Relaxed surfaces of GdHf4Fe5 (P4/mmm)

Miller indices refer to the conventional cell with roughly a = 3.2 Å, c = 16.6 Å. A slab's termination, or an adsorbate's site, needn't be the most stable one. Unless it was free, the lattice is the bulk crystal's, which may come from another functional.

A (001) slab (10 Fe, 2 Gd and 8 Hf atoms, net moment 9.7 μB), relaxed in r2SCAN:
20
Lattice="4.4392 0 0 0 4.4392 0 0 0 32.0918" pbc="T T F"
Gd 0 0 8.027
Fe 2.22 0 9.814
Fe 0 2.22 9.814
Hf 0 0 11.36
Hf 2.22 2.22 11.379
Fe 2.22 0 12.931
Fe 0 2.22 12.931
Hf 0 0 14.483
Hf 2.22 2.22 14.491
Fe 2.22 0 16.046
Fe 0 2.22 16.046
Hf 0 0 17.601
Hf 2.22 2.22 17.609
Fe 2.22 0 19.161
Fe 0 2.22 19.161
Hf 0 0 20.712
Hf 2.22 2.22 20.732
Fe 2.22 0 22.278
Fe 0 2.22 22.278
Gd 2.22 2.22 24.065

A (001) slab (5 Fe, 1 Gd and 4 Hf atoms, net moment 3.7 μB), relaxed in r2SCAN with the first 4 atoms held:
10
Lattice="3.139 0 0 0 3.139 0 0 0 30.0413" pbc="T T F"
Hf 0 0 12.431
Fe 1.569 1.569 13.995
Hf 0 0 15.56
Fe 1.569 1.569 17.102
Fe 1.569 1.569 7.604
Hf 0 0 9.287
Fe 1.569 1.569 10.861
Hf 0 0 18.694
Fe 1.569 1.569 20.272
Gd 0 0 22.098
